Relaxed point defects in TeSr2Be2O3 (P-6)

Each is one defect in a periodic cell, named by the atoms that it adds and removes. Nearby atoms may have rearranged, and its site needn't be the most stable one. Unless it was free, the lattice is the bulk crystal's, which may come from another functional.

One interstitial Sr atom (Be16O24Sr17Te8, charge +1, atomic moments summing to 0.4 μB), loosely relaxed in r2SCAN:
65
Lattice="-4.8575 -8.4134 0 -9.715 0 0 0 0 -15.0023" pbc="T T T"
Be -9.721 -5.656 -14.901
Be -4.816 -5.593 -14.902
Be -7.325 -1.377 -14.905
O -12.817 -8.384 -14.705
O -10.615 -6.913 -14.702
O -12.995 -5.74 -14.7
Sr -2.394 -3.805 -13.373
Sr -4.534 -0.238 -13.375
Sr -0.364 -0.165 -13.38
Sr -7.292 -4.205 -13.292
Sr -12.129 -7.008 -12.599
Te -7.278 -1.43 -11.25
Te -9.682 -5.591 -11.248
Te -4.882 -5.592 -11.246
Te -2.417 -1.399 -11.115
Sr -9.713 -8.41 -9.17
Sr -7.292 -4.202 -9.198
Sr -2.448 -4.196 -9.175
Sr -0.005 -0.009 -9.169
O -12.782 -8.409 -7.462
O -7.917 -8.41 -7.452
Be -7.29 -7.01 -7.466
O -10.623 -6.863 -7.459
O -5.764 -6.859 -7.473
O -8.19 -5.771 -7.507
O -3.327 -5.763 -7.463
Be -9.723 -5.612 -7.455
Be -4.86 -5.61 -7.452
O -10.353 -4.205 -7.476
O -5.488 -4.203 -7.506
Be -9.721 -2.808 -7.468
Be -4.866 -2.803 -7.465
O -8.197 -2.649 -7.503
O -5.76 -1.558 -7.474
O -0.905 -1.566 -7.454
Be -7.293 -1.401 -7.451
Be -12.15 -7.011 -7.445
O -3.34 -2.649 -7.449
Be -2.435 -1.403 -7.439
Sr -7.289 -4.205 -5.733
Sr -2.428 -4.187 -5.679
Sr -4.85 -0.015 -5.683
Sr -0.028 -0.005 -5.687
Te -9.669 -5.581 -3.778
Te -4.88 -5.59 -3.791
Te -7.267 -1.442 -3.787
Te -2.412 -1.4 -3.659
Sr -14.407 -8.345 -1.811
Sr -9.861 -8.306 -1.816
Sr -12.165 -4.384 -1.82
Sr -7.289 -4.205 -1.809
Be -2.43 -1.403 -0.409
O -7.838 -8.392 -0.179
Be -12.143 -7.01 -0.218
O -3.389 -2.592 -0.181
O -10.639 -1.64 -0.178
Be -7.251 -6.977 -0.12
Be -9.706 -2.855 -0.119
Be -4.908 -2.791 -0.123
O -5.728 -6.835 -0.02
O -8.183 -5.775 -0.005
O -10.344 -4.246 -0.013
O -5.48 -4.2 -0.006
O -8.199 -2.648 -0.007
O -5.794 -1.545 -0.02

One interstitial Be atom (Be17O24Sr16Te8, charge +2), loosely relaxed in r2SCAN:
65
Lattice="-4.8575 -8.4134 0 -9.715 0 0 0 0 -15.0023" pbc="T T T"
Be -12.119 -6.968 -14.96
Be -7.302 -6.983 -14.97
Be -4.868 -2.815 -14.997
O -0.917 -1.462 -14.991
Be -7.33 -1.386 -15
O -10.551 -6.718 -14.902
O -8.315 -5.726 -14.946
O -3.373 -2.551 -14.864
O -5.808 -1.62 -14.949
Be -2.434 -1.315 -14.936
O -7.993 -8.337 -14.849
Be -9.416 -6.26 -13.97
Sr -12.076 -4.2 -13.299
Sr -7.186 -4.076 -13.271
Sr -14.544 -8.378 -13.225
Sr -4.717 -0.627 -13.014
Te -9.516 -5.899 -11.616
Te -4.782 -5.558 -11.294
Te -2.227 -1.547 -11.156
Te -7.295 -1.446 -11.177
Sr -7.222 -4.246 -9.205
Sr -2.457 -4.242 -9.2
Sr -4.82 -0.088 -9.166
Sr -9.69 -0.007 -9.199
Be -12.132 -7.039 -7.457
Be -7.273 -7.039 -7.467
O -10.6 -6.884 -7.501
O -5.752 -6.876 -7.478
O -8.176 -5.793 -7.487
Be -9.704 -5.636 -7.488
O -10.333 -4.234 -7.493
O -5.47 -4.225 -7.464
Be -9.697 -2.827 -7.489
O -8.169 -2.687 -7.497
O -3.317 -2.675 -7.469
Be -7.277 -1.431 -7.459
Be -2.404 -1.427 -7.456
O -7.899 -0.022 -7.455
O -3.045 -0.023 -7.452
O -13.024 -5.792 -7.434
Be -4.843 -5.635 -7.436
Be -4.843 -2.828 -7.442
O -10.591 -1.585 -7.439
O -5.739 -1.586 -7.434
Sr -12.13 -4.195 -5.701
Sr -7.286 -4.216 -5.748
Sr -9.718 -0.015 -5.713
Sr -4.849 -0.012 -5.7
Te -4.877 -5.597 -3.783
Te -7.272 -1.395 -3.744
Te -2.441 -1.336 -3.689
Te -9.755 -5.629 -3.374
Sr -4.832 -8.354 -1.773
Sr -7.211 -4.091 -1.804
Sr -2.679 -4.059 -1.815
Sr -4.894 -0.105 -1.694
Be -9.821 -5.421 -0.72
O -10.435 -4.095 -0.302
O -5.454 -4.203 -0.092
Be -9.769 -2.724 -0.118
O -12.714 -8.363 -0.013
O -5.802 -6.815 -0.005
O -13.025 -5.748 -0.014
Be -4.845 -5.614 -0.021
O -8.24 -2.622 -0.023

One interstitial Be atom (Be17O24Sr16Te8, charge +1, atomic moments summing to 0.5 μB), loosely relaxed in r2SCAN:
65
Lattice="-4.8575 -8.4134 0 -9.715 0 0 0 0 -15.0023" pbc="T T T"
O -13.025 -5.767 -14.985
Be -4.85 -5.621 -14.967
O -8.216 -2.637 -14.981
Be -12.1 -6.981 -14.896
Be -7.331 -7.021 -14.917
O -5.811 -6.818 -14.923
O -8.32 -5.716 -14.92
O -3.355 -2.584 -14.893
O -10.538 -6.715 -14.771
Be -9.27 -6.42 -13.805
Sr -12.048 -4.204 -13.28
Sr -14.551 -8.397 -13.21
Sr -7.178 -4.131 -13.221
Sr -4.624 -0.61 -13.113
Te -9.641 -5.665 -11.396
Te -4.778 -5.57 -11.27
Te -7.241 -1.415 -11.207
Te -2.23 -1.503 -11.135
Sr -14.531 -8.409 -9.217
Sr -12.134 -4.245 -9.213
Sr -7.247 -4.23 -9.24
Sr -4.83 -0.03 -9.218
Be -12.141 -7.026 -7.462
Be -7.28 -7.031 -7.48
O -10.611 -6.869 -7.495
O -5.757 -6.868 -7.492
O -13.037 -5.782 -7.454
O -8.182 -5.786 -7.484
Be -9.709 -5.623 -7.477
Be -4.855 -5.62 -7.459
O -5.49 -4.214 -7.463
Be -9.703 -2.812 -7.482
Be -4.85 -2.819 -7.474
O -8.176 -2.67 -7.508
O -3.323 -2.671 -7.488
O -10.599 -1.571 -7.462
O -5.741 -1.57 -7.47
Be -7.276 -1.417 -7.477
Be -2.417 -1.42 -7.479
O -7.906 -0.011 -7.452
O -3.054 -0.014 -7.465
O -10.33 -4.218 -7.446
Sr -7.31 -4.21 -5.742
Sr -2.437 -4.2 -5.736
Sr -4.871 -0.015 -5.725
Sr -0.018 -0.009 -5.726
Te -4.913 -5.61 -3.781
Te -7.315 -1.407 -3.752
Te -2.45 -1.387 -3.726
Te -9.767 -5.628 -3.493
Sr -7.258 -4.123 -1.771
Sr -2.651 -4.126 -1.806
Sr -4.925 -0.064 -1.761
Sr -4.882 -8.327 -1.736
Be -9.814 -5.441 -0.48
O -10.434 -4.086 -0.293
O -7.942 -8.398 -0.176
O -5.459 -4.213 -0.072
Be -9.742 -2.733 -0.098
Be -2.414 -1.359 -0.082
O -12.709 -8.371 -0.009
Be -4.861 -2.823 -0.029
O -5.787 -1.616 -0.049
O -0.89 -1.478 0.001
Be -7.308 -1.393 -0.004

O in place of one Sr atom (Be16O25Sr15Te8, charge +2), loosely relaxed in r2SCAN:
64
Lattice="-4.8575 -8.4134 0 -9.715 0 0 0 0 -15.0023" pbc="T T T"
Be -9.699 -2.805 -14.997
O -10.765 -6.743 -14.857
O -8.321 -5.788 -14.921
O -5.545 -4.186 -14.948
Be -4.9 -2.802 -14.946
O -5.769 -1.55 -14.874
O -0.984 -1.54 -14.81
O -0.548 -0.779 -13.601
Sr -12.18 -4.389 -13.436
Sr -7.419 -4.21 -13.358
Sr -9.632 -8.268 -13.34
Te -1.755 -1.209 -11.987
Te -9.807 -5.693 -11.157
Te -4.905 -4.577 -11.161
Te -6.146 -2.067 -11.123
Sr -14.541 -8.388 -9.212
Sr -11.981 -4.176 -9.125
Sr -7.422 -4.354 -9.011
Sr -9.731 -8.29 -8.949
O -10.608 -1.591 -7.667
O -5.755 -6.853 -7.624
O -3.329 -5.76 -7.601
O -7.89 0 -7.62
Be -4.861 -5.584 -7.492
Be -9.683 -2.803 -7.452
Be -4.867 -2.809 -7.455
O -3.326 -2.669 -7.531
O -8.172 -2.631 -7.464
Be -2.42 -1.438 -7.464
Be -12.161 -7.001 -7.447
Be -7.26 -7.042 -7.398
O -5.517 -4.199 -7.426
O -5.72 -1.535 -7.362
Be -7.245 -1.402 -7.416
O -3.012 -0.029 -7.429
O -8.198 -5.847 -7.281
O -10.286 -4.204 -7.35
O -10.656 -6.839 -7.243
Be -9.717 -5.628 -7.209
Sr -2.459 -4.24 -5.679
Sr -9.716 -0.054 -5.736
Sr -7.279 -4.189 -5.626
Sr -4.82 -0.04 -5.555
Te -4.823 -5.656 -3.919
Te -7.315 -1.461 -3.828
Te -9.744 -5.63 -3.675
Te -2.384 -1.46 -3.722
Sr -2.536 -4.244 -1.876
Sr -4.876 -8.346 -1.831
Sr -7.264 -4.372 -1.768
Sr -10.031 -8.401 -1.73
O -6.005 -6.649 -0.63
O -7.747 -0.015 -0.538
O -8.02 -8.403 -0.153
Be -7.4 -6.997 -0.207
Be -4.993 -5.609 -0.197
Be -12.255 -7.03 -0.126
O -3.476 -5.821 -0.133
O -10.409 -4.13 -0.086
O -8.218 -2.634 -0.053
Be -7.293 -1.397 -0.117
Be -2.6 -1.377 -0.069
Be -9.819 -5.561 -0.027
O -3.357 -2.685 -0.046

O in place of one Sr atom (Be16O25Sr15Te8, charge -2), loosely relaxed in r2SCAN:
64
Lattice="-4.8575 -8.4134 0 -9.715 0 0 0 0 -15.0023" pbc="T T T"
O -10.266 -4.193 -14.958
O -3.284 -2.677 -14.959
Be -9.663 -5.594 -14.866
O -5.434 -4.208 -14.949
Be -4.799 -2.821 -14.91
O -5.706 -1.591 -14.866
O -10.618 -6.797 -14.838
O -8.154 -5.785 -14.825
Sr -12.108 -4.407 -13.356
Sr -7.256 -4.04 -13.251
Sr -9.664 -8.372 -13.212
Te -9.65 -5.505 -11.221
Te -4.791 -5.349 -11.244
Te -3.009 -1.885 -11.151
Te -7.301 -1.301 -11.216
O -2.333 -0.166 -10.386
Sr -4.955 -8.355 -9.512
Sr -9.524 -8.312 -9.294
Sr -7.186 -4.143 -9.311
Sr -12.067 -4.31 -9.176
O -5.715 -6.843 -7.562
O -8.131 -5.769 -7.557
Be -9.647 -2.783 -7.551
O -10.559 -1.556 -7.632
O -5.684 -1.541 -7.595
Be -7.226 -1.384 -7.6
O -12.726 -8.405 -7.527
Be -12.106 -7.021 -7.511
Be -7.234 -7.014 -7.514
O -10.579 -6.828 -7.524
Be -9.655 -5.597 -7.502
Be -4.813 -5.599 -7.504
O -5.43 -4.186 -7.524
Be -4.79 -2.786 -7.548
O -3.262 -2.656 -7.466
O -8.122 -2.646 -7.548
Be -2.375 -1.396 -7.495
O -7.857 -8.404 -7.369
O -12.998 -5.772 -7.446
O -10.266 -4.186 -7.424
Sr -14.533 -8.407 -5.868
Sr -7.241 -4.217 -5.796
Sr -4.864 -0.033 -5.766
Sr -12.1 -4.184 -5.72
Te -4.749 -5.561 -3.886
Te -7.21 -1.525 -3.877
Te -2.444 -1.35 -3.84
Te -9.66 -5.646 -3.727
Sr -9.663 -0.005 -1.841
Sr -7.167 -4.414 -1.699
Sr -12.023 -4.039 -1.739
Sr -5.01 -0.024 -1.665
O -5.865 -6.702 -0.569
O -7.608 -0.004 -0.618
O -10.647 -1.677 -0.46
Be -12.115 -7.021 -0.166
O -13.035 -5.797 -0.189
Be -4.855 -5.631 -0.182
Be -7.259 -7.028 -0.072
Be -9.664 -2.774 -0.132
O -8.132 -2.646 -0.139
Be -7.227 -1.403 -0.149
Be -2.385 -1.409 -0.098
O -3.049 -0.012 -0.017

O in place of one Sr atom (Be16O25Sr15Te8, charge -4), loosely relaxed in r2SCAN:
64
Lattice="-4.8575 -8.4134 0 -9.715 0 0 0 0 -15.0023" pbc="T T T"
Be -7.125 -7.085 -14.995
O -2.838 -0.09 -14.994
O -5.507 -4.217 -14.896
Be -4.839 -2.845 -14.882
Be -9.872 -2.678 -14.93
Be -2.06 -1.581 -14.921
O -10.524 -6.947 -14.796
Be -9.629 -5.706 -14.802
O -5.737 -1.592 -14.774
O -8.097 -5.896 -14.683
O -10.775 -2.079 -13.76
Sr -11.954 -4.034 -13.242
Sr -7.379 -3.994 -13.205
Sr -4.547 -0.053 -13.196
Te -4.877 -5.414 -11.155
Te -9.699 -5.552 -11.087
Te -7.221 -1.339 -11.124
Te -2.591 -1.358 -10.872
Sr -4.9 -8.322 -9.444
Sr -7.284 -4.122 -9.255
Sr -9.817 -8.332 -9.22
Sr -2.5 -4.143 -9.242
O -5.822 -6.802 -7.566
O -0.938 -1.484 -7.562
O -12.819 -8.348 -7.545
O -7.99 -8.342 -7.475
Be -7.35 -6.959 -7.522
Be -12.205 -6.947 -7.494
O -8.232 -5.701 -7.485
O -3.385 -5.71 -7.479
Be -4.917 -5.553 -7.513
Be -9.764 -5.535 -7.48
O -10.394 -4.129 -7.451
O -5.542 -4.144 -7.467
Be -9.768 -2.728 -7.511
Be -4.9 -2.748 -7.468
O -8.24 -2.597 -7.479
O -5.805 -1.51 -7.476
Be -7.338 -1.348 -7.513
Be -2.487 -1.336 -7.549
O -10.684 -6.772 -7.446
O -3.378 -2.608 -7.444
Sr -4.917 -8.346 -5.823
Sr -9.777 -8.361 -5.726
Sr -7.33 -4.174 -5.718
Sr -2.479 -4.145 -5.719
Te -2.525 -1.279 -4.005
Te -4.848 -5.53 -3.877
Te -7.251 -1.457 -3.875
Te -9.688 -5.654 -3.758
Sr -9.677 -0.05 -1.812
Sr -11.92 -3.983 -1.719
Sr -4.844 -0.138 -1.557
Sr -7.382 -4.346 -1.531
O -10.719 -2.003 -1.161
O -12.496 -8.384 -0.561
O -5.757 -6.707 -0.508
Be -12.065 -7.002 -0.089
O -12.953 -5.74 -0.074
Be -4.784 -5.598 -0.113
O -10.173 -4.33 -0.003
O -3.356 -2.662 -0.001
O -8.203 -2.566 -0.004
Be -7.271 -1.357 -0.046

O in place of one Sr atom (Be16O25Sr15Te8, charge -1, atomic moments summing to 0.6 μB), loosely relaxed in r2SCAN:
64
Lattice="-4.8575 -8.4134 0 -9.715 0 0 0 0 -15.0023" pbc="T T T"
O -10.227 -4.181 -14.963
O -3.221 -2.655 -14.966
Be -9.632 -5.582 -14.872
O -5.371 -4.18 -14.945
Be -4.742 -2.784 -14.898
O -10.581 -6.788 -14.817
O -8.123 -5.799 -14.791
O -5.641 -1.55 -14.838
Sr -12.115 -4.44 -13.385
Sr -7.207 -4.068 -13.265
Sr -9.456 -8.26 -13.233
Te -9.684 -5.377 -11.197
Te -4.79 -5.425 -11.239
Te -7.024 -1.337 -11.218
Te -3.491 -2.14 -11.093
O -2.626 -0.367 -10.644
Sr -5.12 -8.382 -9.489
Sr -7.204 -4.201 -9.253
Sr -9.579 -8.217 -9.207
Sr -12.073 -4.349 -9.072
O -10.592 -1.567 -7.682
O -12.781 -8.404 -7.637
O -5.746 -6.845 -7.609
O -8.144 -2.639 -7.577
O -5.705 -1.521 -7.582
Be -7.247 -1.375 -7.628
Be -12.152 -7.029 -7.491
Be -7.259 -7.011 -7.477
O -10.626 -6.812 -7.452
O -8.168 -5.782 -7.505
Be -4.847 -5.594 -7.477
O -5.461 -4.181 -7.51
Be -9.666 -2.786 -7.543
Be -4.82 -2.778 -7.525
Be -2.403 -1.417 -7.464
O -7.865 -8.411 -7.403
O -13.039 -5.783 -7.388
Be -9.688 -5.59 -7.4
O -3.289 -2.667 -7.416
O -10.284 -4.177 -7.349
Sr -14.529 -8.409 -5.872
Sr -7.278 -4.18 -5.766
Sr -12.116 -4.189 -5.652
Sr -4.859 -0.042 -5.726
Te -4.79 -5.562 -3.902
Te -7.219 -1.495 -3.887
Te -2.418 -1.338 -3.854
Te -9.641 -5.647 -3.698
Sr -14.476 -8.387 -1.89
Sr -11.963 -4.028 -1.786
Sr -7.142 -4.408 -1.719
Sr -4.995 -0.009 -1.692
O -5.835 -6.644 -0.629
O -7.56 -0.003 -0.639
O -10.586 -1.682 -0.52
Be -12.069 -7.023 -0.182
O -12.992 -5.798 -0.227
Be -4.806 -5.599 -0.228
Be -2.32 -1.402 -0.168
Be -7.208 -7.009 -0.121
Be -9.608 -2.771 -0.15
O -8.073 -2.635 -0.099
Be -7.164 -1.388 -0.135
O -2.97 -0.001 -0.071

O in place of one Sr atom (Be16O25Sr15Te8, charge -3, atomic moments summing to 0.6 μB), loosely relaxed in r2SCAN:
64
Lattice="-4.8575 -8.4134 0 -9.715 0 0 0 0 -15.0023" pbc="T T T"
O -5.462 -4.212 -14.967
Be -4.834 -2.823 -14.967
O -10.626 -6.814 -14.895
Be -9.689 -5.597 -14.904
O -5.742 -1.598 -14.906
O -8.175 -5.771 -14.848
Sr -12.141 -4.347 -13.407
Sr -9.708 -8.395 -13.226
Sr -7.294 -4.013 -13.249
Te -9.755 -5.507 -11.381
Te -2.695 -1.756 -11.366
Te -4.74 -5.279 -11.314
Te -7.196 -1.338 -11.163
Sr -5.068 -8.235 -9.403
O -7.184 -7.091 -9.406
Sr -9.345 -8.248 -9.302
Sr -7.258 -4.598 -9.295
Sr -12.034 -4.275 -9.224
Be -7.198 -7.079 -7.787
O -10.54 -1.629 -7.657
Be -7.212 -1.444 -7.659
Be -12.109 -7.08 -7.553
Be -9.604 -2.847 -7.585
Be -4.802 -2.816 -7.585
O -8.086 -2.73 -7.575
O -5.662 -1.553 -7.585
O -7.895 -0.047 -7.561
O -10.586 -6.884 -7.527
O -12.957 -5.792 -7.519
O -10.274 -4.234 -7.458
O -5.411 -4.226 -7.539
O -3.257 -2.725 -7.521
Be -2.358 -1.471 -7.481
Be -9.664 -5.653 -7.402
Be -4.776 -5.631 -7.435
O -5.657 -6.851 -7.315
O -8.173 -5.847 -7.299
O -2.95 -0.095 -7.294
Sr -7.178 -4.287 -5.802
Sr -12.095 -4.232 -5.764
Sr -9.707 -0.092 -5.848
Sr -4.808 -0.026 -5.801
Te -4.702 -5.582 -3.835
Te -7.201 -1.563 -3.841
Te -2.448 -1.413 -3.815
Te -9.679 -5.658 -3.695
Sr -9.684 -0.01 -1.861
Sr -12.054 -4.101 -1.805
Sr -7.205 -4.406 -1.734
Sr -5.035 -0.025 -1.719
O -5.887 -6.708 -0.57
O -7.655 -0.004 -0.604
O -10.665 -1.656 -0.433
Be -12.132 -7.021 -0.181
O -13.058 -5.802 -0.194
Be -4.876 -5.633 -0.197
Be -9.699 -2.778 -0.154
Be -7.261 -1.407 -0.172
Be -7.294 -7.021 -0.096
O -3.325 -2.663 -0.056
O -8.166 -2.649 -0.141
Be -2.418 -1.398 -0.141
O -3.087 -0.002 -0.065
O -10.299 -4.198 -0.028

O in place of one Be atom (Be15O25Sr16Te8, charge -2), loosely relaxed in r2SCAN:
64
Lattice="-4.8575 -8.4134 0 -9.715 0 0 0 0 -15.0023" pbc="T T T"
Be -9.768 -2.749 -14.996
O -8.233 -2.704 -14.987
O -8.008 -8.389 -14.92
Be -7.325 -7.023 -14.933
Be -2.468 -1.365 -14.942
O -5.817 -6.808 -14.765
Be -4.974 -5.505 -14.795
O -5.625 -4.114 -14.805
Be -7.309 -1.492 -14.828
O -0.948 -1.55 -14.781
O -7.761 -0.18 -14.271
Sr -10.292 -8.27 -13.453
Sr -2.491 -4.251 -13.387
Sr -7.423 -4.265 -13.209
Sr -0.063 -0.03 -13.087
Te -9.795 -5.675 -11.274
Te -4.9 -5.628 -11.155
Te -2.501 -1.464 -11.19
Te -7.313 -1.525 -11.056
Sr -2.474 -4.242 -9.281
Sr -4.86 -0.062 -9.265
Sr -7.324 -4.27 -9.247
Sr -0.045 -0.056 -9.18
O -10.345 -4.248 -7.578
Be -12.153 -7.058 -7.492
Be -7.29 -7.056 -7.484
O -10.625 -6.905 -7.509
O -13.039 -5.808 -7.503
O -8.184 -5.816 -7.533
Be -9.717 -5.656 -7.506
Be -4.856 -5.655 -7.495
O -5.481 -4.246 -7.548
Be -9.716 -2.851 -7.499
Be -4.858 -2.846 -7.515
O -8.193 -2.698 -7.492
O -3.333 -2.703 -7.513
O -10.614 -1.61 -7.45
O -5.756 -1.603 -7.479
Be -2.433 -1.452 -7.475
Be -7.293 -1.444 -7.492
O -7.931 -0.039 -7.468
O -3.057 -0.041 -7.519
O -5.764 -6.902 -7.44
Sr -12.106 -4.232 -5.752
Sr -7.222 -4.196 -5.761
Sr -4.851 -0.036 -5.746
Sr -9.733 -0.049 -5.641
Te -9.531 -5.554 -3.93
Te -2.406 -1.49 -3.862
Te -4.837 -5.575 -3.819
Te -7.258 -1.404 -3.813
Sr -4.745 -0.095 -1.894
Sr -12.138 -4.378 -1.785
Sr -7.235 -4.101 -1.731
O -11.358 -6.873 -1.603
Sr -13.627 -7.72 -1.26
O -10.489 -6.812 -0.401
Be -9.657 -5.507 -0.247
O -5.802 -1.584 -0.195
O -10.365 -4.174 -0.112
O -3.365 -2.634 -0.09
O -8.171 -5.721 -0.05
O -3.507 -5.603 -0.016
Be -4.883 -2.785 -0.015

O in place of one Be atom (Be15O25Sr16Te8, charge -4), loosely relaxed in r2SCAN:
64
Lattice="-4.8575 -8.4134 0 -9.715 0 0 0 0 -15.0023" pbc="T T T"
O -0.948 -1.49 -14.913
O -5.839 -1.187 -14.896
Be -12.352 -6.891 -14.737
O -3.436 -2.401 -14.516
O -3.487 -5.689 -14.339
Sr -5.922 -5.135 -13.912
O -6.892 -7.303 -13.564
Sr -9.22 -8.023 -13.397
Sr -11.958 -4.047 -13.105
Sr -0.066 -0.023 -13.143
Te -7.15 -1.33 -11.174
Te -9.657 -5.563 -11.087
Te -4.633 -5.635 -10.927
Te -2.315 -1.439 -10.946
Sr -7.187 -4.188 -9.376
Sr -9.654 -8.4 -9.275
Sr -12.023 -4.245 -9.163
Sr -9.569 -0.05 -9.209
O -8.075 -5.797 -7.568
O -8.101 -2.675 -7.553
Be -7.189 -7.046 -7.518
O -10.523 -6.895 -7.481
O -5.665 -6.908 -7.481
O -12.941 -5.796 -7.458
Be -9.608 -5.649 -7.491
Be -4.765 -5.645 -7.487
O -5.412 -4.236 -7.535
Be -9.621 -2.842 -7.486
Be -4.772 -2.848 -7.505
O -10.527 -1.609 -7.466
O -5.662 -1.597 -7.516
Be -7.193 -1.43 -7.502
Be -2.349 -1.437 -7.487
O -2.974 -0.025 -7.472
Be -12.051 -7.037 -7.449
O -10.232 -4.239 -7.436
O -3.252 -2.687 -7.442
O -7.82 -0.024 -7.441
Sr -7.205 -4.243 -5.805
Sr -12.044 -4.229 -5.687
Sr -9.676 -0.062 -5.717
Sr -4.769 -0.077 -5.74
Te -4.737 -5.662 -4.03
Te -9.625 -5.654 -3.949
Te -7.242 -1.43 -3.891
Te -2.413 -1.518 -3.82
Sr -9.961 -8.16 -1.776
Sr -7.292 -4.4 -1.789
Sr -5.097 -8.33 -1.727
Sr -3.126 -4.3 -1.364
O -6.114 -6.447 -0.97
O -5.305 -3.628 -0.768
O -3.102 -0.049 -0.611
O -8.243 -2.52 -0.294
Be -7.322 -7.036 -0.148
O -8.436 -5.816 -0.122
Be -9.891 -5.476 -0.089
O -10.511 -4.069 -0.109
Be -9.742 -2.726 -0.118
O -12.98 -8.28 0.001
O -10.852 -6.691 -0.022
Be -4.915 -2.384 -0.041
Be -7.387 -1.261 -0.039
Be -2.471 -1.303 -0.013

O in place of one Be atom (Be15O25Sr16Te8, charge -3, atomic moments summing to 0.8 μB), relaxed in r2SCAN:
64
Lattice="-4.8575 -8.4134 0 -9.715 0 0 0 0 -15.0023" pbc="T T T"
O -5.813 -1.304 -14.962
O -10.67 -6.713 -14.911
O -0.969 -1.492 -14.876
Be -12.204 -6.868 -14.719
O -3.426 -2.514 -14.624
O -3.37 -5.696 -14.328
Sr -5.954 -4.985 -13.854
O -7.024 -7.135 -13.403
Sr -9.407 -8.271 -13.308
Sr -4.874 -8.224 -13.283
Sr -11.884 -4.057 -13.101
Te -7.156 -1.328 -11.291
Te -9.608 -5.583 -11.118
Te -2.314 -1.405 -11.018
Te -4.602 -5.585 -10.931
Sr -7.193 -4.167 -9.39
Sr -9.674 -8.398 -9.295
Sr -9.582 -0.051 -9.277
Sr -12.002 -4.212 -9.167
O -8.106 -5.786 -7.571
O -8.128 -2.662 -7.582
Be -12.082 -7.024 -7.464
Be -7.214 -7.032 -7.549
O -10.554 -6.881 -7.504
O -5.689 -6.894 -7.536
Be -9.64 -5.636 -7.49
Be -4.792 -5.632 -7.526
O -5.438 -4.224 -7.502
Be -9.649 -2.829 -7.49
Be -4.8 -2.832 -7.506
O -10.555 -1.597 -7.504
O -5.69 -1.582 -7.535
Be -7.221 -1.415 -7.515
Be -2.375 -1.426 -7.511
O -7.854 -0.011 -7.476
O -2.994 -0.013 -7.477
O -12.97 -5.779 -7.436
O -10.261 -4.226 -7.393
O -3.278 -2.674 -7.446
Sr -7.265 -4.24 -5.823
Sr -9.728 -0.038 -5.754
Sr -4.786 -0.047 -5.754
Sr -12.134 -4.228 -5.656
Te -4.88 -5.732 -3.897
Te -9.72 -5.626 -3.915
Te -7.265 -1.378 -3.937
Te -2.464 -1.506 -3.736
Sr -7.375 -4.142 -1.913
Sr -9.932 -8.167 -1.772
Sr -0.065 -0.09 -1.731
Sr -3.054 -4.347 -1.375
O -5.326 -3.758 -0.833
O -8.288 -2.423 -0.421
O -3.193 -0.047 -0.418
O -5.864 -6.891 -0.298
O -8.26 -5.734 -0.34
Be -4.894 -2.494 -0.151
O -12.825 -8.245 -0.071
Be -9.739 -5.478 -0.093
O -10.416 -4.094 -0.095
Be -9.755 -2.712 -0.108
Be -7.344 -1.252 -0.092
Be -7.413 -7.057 -0.042
Be -2.495 -1.342 0.001

Te in place of one Sr atom (Be16O24Sr15Te9, charge -2), relaxed in r2SCAN:
64
Lattice="-4.8575 -8.4134 0 -9.715 0 0 0 0 -15.0023" pbc="T T T"
O -10.636 -6.81 -14.853
Be -9.692 -5.609 -14.902
O -5.477 -4.203 -14.938
Be -4.845 -2.815 -14.892
O -8.188 -5.797 -14.832
O -5.737 -1.576 -14.827
Sr -12.083 -4.307 -13.37
Sr -9.611 -8.333 -13.201
Sr -7.343 -4.082 -13.232
Te -6.288 -7.151 -11.564
Te -9.87 -5.503 -11.175
Te -4.703 -4.609 -11.242
Te -2.751 -1.659 -11.234
Te -7.25 -1.327 -11.173
Sr -7.274 -4.262 -9.307
Sr -9.636 -0.196 -9.272
Sr -4.849 0.001 -9.274
Sr -12.03 -4.225 -9.13
Be -12.111 -7.067 -7.472
Be -7.226 -7.095 -7.55
O -10.585 -6.91 -7.456
O -5.699 -6.941 -7.508
O -8.132 -5.853 -7.521
O -12.999 -5.82 -7.491
Be -4.823 -5.672 -7.484
O -5.476 -4.274 -7.492
Be -4.832 -2.879 -7.499
O -8.145 -2.706 -7.517
O -10.589 -1.661 -7.494
O -5.705 -1.619 -7.527
Be -7.232 -1.462 -7.51
O -7.87 -0.054 -7.455
O -3.02 -0.068 -7.513
Be -9.656 -5.686 -7.445
Be -9.657 -2.876 -7.438
O -3.307 -2.723 -7.397
Be -2.411 -1.474 -7.449
O -10.26 -4.275 -7.348
Sr -7.258 -4.303 -5.757
Sr -4.84 -0.093 -5.755
Sr -12.102 -4.26 -5.684
Sr -9.678 -0.054 -5.745
Te -4.762 -5.604 -3.873
Te -7.216 -1.579 -3.863
Te -2.446 -1.389 -3.856
Te -9.673 -5.7 -3.713
Sr -14.546 -8.412 -1.833
Sr -12.049 -4.072 -1.762
Sr -7.203 -4.439 -1.687
Sr -5.052 -0.025 -1.66
O -5.892 -6.672 -0.607
O -7.645 -0.002 -0.601
O -10.684 -1.708 -0.519
Be -4.88 -5.618 -0.169
Be -9.685 -2.784 -0.172
Be -2.418 -1.406 -0.159
Be -12.141 -7.02 -0.141
Be -7.27 -7.027 -0.07
O -3.345 -5.79 -0.148
O -8.159 -2.642 -0.121
Be -7.254 -1.398 -0.116
O -3.067 -0.009 -0.091
O -10.281 -4.204 -0.013
O -3.33 -2.66 -0.012
